Relaxed point defects in Mo2Te4SbAs3 (P3m1)

Each is one defect in a periodic cell, named by the atoms that it adds and removes. Nearby atoms may have rearranged, and its site needn't be the most stable one. Unless it was free, the lattice is the bulk crystal's, which may come from another functional.

Te in place of one Sb atom (As48Mo32Sb15Te65, charge +1), relaxed in r2SCAN+rVV10:
160
Lattice="-10.8452 -6.2615 -11.9033 -10.8452 -6.2615 11.9033 -7.2301 12.523 -11.9033" pbc="T T T"
Te -18.075 6.259 -22.021
Sb -14.458 4.173 -18.772
As -18.08 4.217 -18.611
As -16.299 7.264 -18.628
As -21.692 2.032 -17.22
As -14.47 2.025 -17.224
As -19.828 5.243 -17.229
As -16.328 5.239 -17.225
Sb -14.462 8.343 -17.054
Sb -18.083 2.079 -17.046
Te -12.639 -3.127 -13.651
Te -21.683 0.001 -13.666
Te -18.074 -0.012 -13.652
Te -14.451 -0.001 -13.663
Te -19.892 3.137 -13.653
Te -16.253 3.136 -13.653
Te -14.458 6.25 -13.651
Te -10.836 6.261 -13.667
Te -12.638 9.396 -13.651
Te -12.66 3.133 -13.65
Mo -12.647 -5.22 -11.892
Mo -21.689 -2.082 -11.892
Mo -18.074 -2.086 -11.866
Mo -14.457 -2.084 -11.89
Mo -10.842 -2.086 -11.869
Mo -23.492 1.043 -11.894
Mo -19.883 1.044 -11.891
Mo -16.263 1.043 -11.894
Mo -12.652 1.042 -11.885
Mo -18.073 4.179 -11.896
Mo -14.458 4.175 -11.866
Mo -10.843 4.178 -11.893
Mo -12.646 7.302 -11.893
Mo -9.035 7.303 -11.891
Mo -10.842 10.435 -11.866
Te -14.457 -6.252 -10.114
Te -23.486 -3.134 -10.11
Te -19.892 -3.138 -10.115
Te -16.257 -3.136 -10.114
Te -12.657 -3.138 -10.116
Te -9.027 -3.133 -10.11
Te -25.298 0.009 -10.112
Te -21.689 0.001 -10.118
Te -18.072 0.011 -10.113
Te -14.462 0 -10.118
Te -10.839 0.008 -10.111
Te -23.503 3.123 -10.115
Te -19.869 3.128 -10.113
Te -16.277 3.125 -10.116
Te -12.64 3.128 -10.111
Te -9.045 3.126 -10.115
Te -14.455 6.271 -10.111
Te -10.842 6.261 -10.117
Te -7.223 6.272 -10.113
Te -12.66 9.383 -10.114
Te -9.024 9.386 -10.112
Sb -14.468 -8.349 -6.87
Sb -18.082 -2.095 -6.875
Sb -21.692 4.17 -6.871
Sb -14.46 4.178 -6.869
Sb -7.237 4.177 -6.869
Te -10.848 -2.089 -6.808
As -16.333 -5.255 -6.706
As -12.635 -5.257 -6.733
As -23.552 -5.246 -6.697
As -19.85 -5.247 -6.698
As -21.691 -2.036 -6.695
As -14.486 -2.047 -6.739
As -7.219 -2.049 -6.728
As -23.453 1.011 -6.696
As -19.934 1.012 -6.702
As -16.239 1.024 -6.716
As -12.7 1.04 -6.728
As -9.004 1.042 -6.726
As -5.466 1.02 -6.712
As -18.087 4.227 -6.699
As -10.852 4.238 -6.69
As -16.32 7.273 -6.698
As -12.614 7.284 -6.694
As -9.092 7.278 -6.698
As -5.389 7.274 -6.698
As -23.548 -7.281 -5.319
As -19.842 -7.28 -5.318
As -16.322 -7.285 -5.319
As -10.853 -4.289 -5.344
As -18.085 -4.236 -5.322
As -23.449 -1.022 -5.315
As -19.927 -1.019 -5.319
As -16.218 -1.007 -5.334
As -12.752 -0.996 -5.349
As -8.947 -0.99 -5.343
As -5.479 -1.01 -5.328
As -21.69 2.028 -5.32
As -14.472 2.017 -5.329
As -7.227 2.017 -5.327
As -16.323 5.236 -5.32
As -9.085 5.246 -5.313
As -5.379 5.239 -5.317
As -12.613 5.251 -5.311
Sb -14.476 -4.18 -5.164
Sb -21.699 -4.179 -5.143
Sb -18.086 2.085 -5.148
Sb -10.853 2.091 -5.147
Te -18.068 -6.263 -1.759
Te -10.837 -6.258 -1.764
Te -14.45 -0.001 -1.763
Te -7.225 -0.003 -1.763
Te -16.252 3.137 -1.75
Te -18.066 6.263 -1.761
Te -19.887 -9.389 -1.746
Te -16.255 -9.385 -1.748
Te -21.688 -6.271 -1.746
Te -14.459 -6.272 -1.748
Te -19.868 -3.127 -1.748
Te -16.274 -3.129 -1.747
Te -12.637 -3.124 -1.745
Te -9.046 -3.125 -1.743
Te -18.072 -0.014 -1.75
Te -10.844 -0.014 -1.744
Te -3.613 -0.014 -1.748
Te -19.89 3.135 -1.748
Te -12.66 3.135 -1.746
Te -9.024 3.136 -1.748
Te -5.429 3.136 -1.747
Te -14.459 6.25 -1.747
Mo -19.882 -11.479 0.018
Mo -18.073 -8.345 0.016
Mo -14.458 -8.346 0.037
Mo -19.877 -5.22 0.014
Mo -16.267 -5.219 0.016
Mo -12.647 -5.219 0.009
Mo -9.037 -5.219 0.014
Mo -18.071 -2.088 0.038
Mo -14.458 -2.084 0.011
Mo -10.843 -2.087 0.043
Mo -7.227 -2.084 0.012
Mo -16.262 1.042 0.006
Mo -12.652 1.043 0.015
Mo -9.032 1.041 0.009
Mo -5.423 1.042 0.011
Mo -18.072 4.177 0.01
Mo -14.458 4.175 0.038
Te -18.074 -6.262 1.788
Te -14.453 -6.25 1.792
Te -10.845 -6.262 1.785
Te -16.254 -3.134 1.793
Te -12.662 -3.139 1.791
Te -9.023 -3.136 1.795
Te -14.46 0 1.785
Te -10.84 0.012 1.794
Te -7.23 0 1.786
Te -16.275 3.121 1.788
Sb -10.849 -2.089 5.034
As -12.613 -5.243 5.204
As -14.465 -2.033 5.206
As -7.241 -2.036 5.207
As -12.613 -7.276 6.584
As -10.849 -4.235 6.583
Sb -14.463 -4.176 6.757
Sb -7.24 -4.178 6.76

As in place of one Te atom (As49Mo32Sb16Te63, charge -1), relaxed in r2SCAN+rVV10:
160
Lattice="-10.8452 -6.2615 -11.9033 -10.8452 -6.2615 11.9033 -7.2301 12.523 -11.9033" pbc="T T T"
Sb -21.697 4.162 -18.775
Sb -14.462 4.162 -18.788
As -16.315 7.264 -18.668
As -18.085 4.217 -18.612
As -16.318 5.249 -17.254
As -21.699 2.015 -17.23
As -14.468 2.023 -17.229
Sb -18.078 2.081 -17.049
Te -12.626 -3.128 -13.663
Te -21.684 -0.001 -13.677
Te -18.068 -0.012 -13.659
Te -14.446 -0.002 -13.678
Te -19.9 3.132 -13.656
Te -16.255 3.137 -13.661
Te -12.654 3.137 -13.659
Te -14.456 6.247 -13.665
Te -10.838 6.268 -13.676
Mo -12.656 -5.221 -11.906
Mo -21.68 -2.078 -11.897
Mo -18.071 -2.088 -11.876
Mo -14.448 -2.081 -11.907
Mo -10.777 -2.121 -11.898
Mo -23.482 1.041 -11.897
Mo -19.884 1.036 -11.9
Mo -16.252 1.042 -11.902
Mo -12.648 1.038 -11.904
Mo -18.079 4.177 -11.902
Mo -14.455 4.174 -11.876
Mo -10.838 4.186 -11.901
Mo -12.649 7.309 -11.905
Mo -9.038 7.311 -11.899
As -9.032 -3.127 -10.303
Te -14.454 -6.245 -10.12
Te -10.817 -6.211 -10.135
Te -23.487 -3.124 -10.12
Te -19.885 -3.14 -10.121
Te -16.243 -3.136 -10.127
Te -12.614 -3.133 -10.134
Te -21.685 0.003 -10.118
Te -18.066 0.011 -10.124
Te -14.446 -0.005 -10.127
Te -10.819 -0.025 -10.133
Te -25.329 0.061 -10.128
Te -19.879 3.118 -10.121
Te -16.277 3.126 -10.125
Te -12.632 3.121 -10.124
Te -9.045 3.133 -10.117
Te -14.456 6.272 -10.125
Te -10.845 6.27 -10.126
Te -7.222 6.283 -10.122
Te -9.018 9.401 -10.123
Sb -10.826 -2.117 -7.003
Sb -18.076 -2.097 -6.874
Sb -21.685 4.159 -6.907
Sb -14.467 4.161 -6.874
Sb -7.236 4.169 -6.88
As -7.231 -2.051 -6.784
As -23.55 -5.255 -6.697
As -19.847 -5.252 -6.704
As -16.321 -5.258 -6.7
As -12.624 -5.257 -6.73
As -21.695 -2.045 -6.7
As -14.473 -2.048 -6.739
As -23.454 1 -6.729
As -19.928 1.003 -6.706
As -16.233 1.008 -6.707
As -12.703 1.015 -6.745
As -9.005 1.018 -6.75
As -5.469 1.016 -6.74
As -18.079 4.217 -6.701
As -10.849 4.22 -6.703
As -16.318 7.266 -6.703
As -12.613 7.266 -6.711
As -9.086 7.27 -6.7
As -5.386 7.269 -6.699
As -10.839 -4.224 -5.396
As -12.665 -1.05 -5.413
As -8.998 -1.044 -5.412
As -5.485 -1.035 -5.384
As -7.239 2.005 -5.357
As -23.55 -7.292 -5.32
As -19.84 -7.286 -5.324
As -16.318 -7.291 -5.319
As -12.607 -7.279 -5.332
As -18.081 -4.243 -5.326
As -23.457 -1.021 -5.332
As -19.932 -1.03 -5.326
As -16.209 -1.029 -5.332
As -21.7 2.021 -5.347
As -14.455 2.004 -5.337
As -19.848 5.233 -5.336
As -16.319 5.231 -5.323
As -12.609 5.233 -5.327
As -9.087 5.232 -5.324
As -5.382 5.233 -5.322
Sb -14.458 -4.175 -5.165
Sb -7.244 -4.174 -5.205
Sb -10.851 2.059 -5.172
Sb -14.461 8.333 -5.152
Sb -21.694 -4.186 -5.144
Sb -18.08 2.075 -5.148
Te -19.887 -9.382 -1.845
Te -16.268 -9.39 -1.751
Te -21.675 -6.277 -1.755
Te -18.081 -6.266 -1.766
Te -14.471 -6.279 -1.754
Te -10.848 -6.261 -1.771
Te -19.867 -3.113 -1.762
Te -16.279 -3.127 -1.751
Te -12.645 -3.126 -1.755
Te -9.049 -3.127 -1.763
Te -5.408 -3.122 -1.762
Te -18.067 -0.001 -1.753
Te -14.456 0.001 -1.77
Te -10.848 -0.012 -1.759
Te -7.227 -0.001 -1.775
Te -3.614 -0.014 -1.765
Te -19.884 3.144 -1.753
Te -12.658 3.148 -1.752
Te -9.023 3.137 -1.759
Te -5.424 3.137 -1.758
Te -16.25 3.155 -1.758
Te -14.456 6.268 -1.751
Mo -19.883 -11.399 -0.016
Mo -18.138 -8.377 -0.014
Mo -14.468 -8.347 0.032
Mo -19.877 -5.199 0.002
Mo -16.275 -5.224 0.007
Mo -12.658 -5.223 0.004
Mo -9.038 -5.219 -0.002
Mo -18.075 -2.079 0.03
Mo -14.462 -2.081 0.006
Mo -10.843 -2.087 0.027
Mo -7.231 -2.085 -0.002
Mo -3.613 -2.079 0.027
Mo -12.655 1.05 0.003
Mo -9.035 1.041 -0.001
Mo -5.418 1.04 -0.001
Mo -16.256 1.057 0.003
Mo -18.066 4.195 0.001
Mo -14.46 4.189 0.03
Te -16.327 -9.394 1.777
Te -18.1 -6.3 1.772
Te -14.47 -6.256 1.787
Te -10.845 -6.261 1.775
Te -16.264 -3.138 1.785
Te -12.664 -3.136 1.781
Te -9.028 -3.139 1.779
Te -5.431 -3.135 1.778
Te -14.457 0.004 1.78
Te -10.847 0.013 1.78
Te -7.229 0 1.773
Te -16.274 3.145 1.783
Sb -10.851 -2.096 5.03
As -12.617 -5.254 5.189
As -14.467 -2.041 5.204
As -7.234 -2.042 5.204
As -10.855 -4.248 6.572
Sb -14.473 -4.195 6.744
Te -10.836 -6.242 10.132
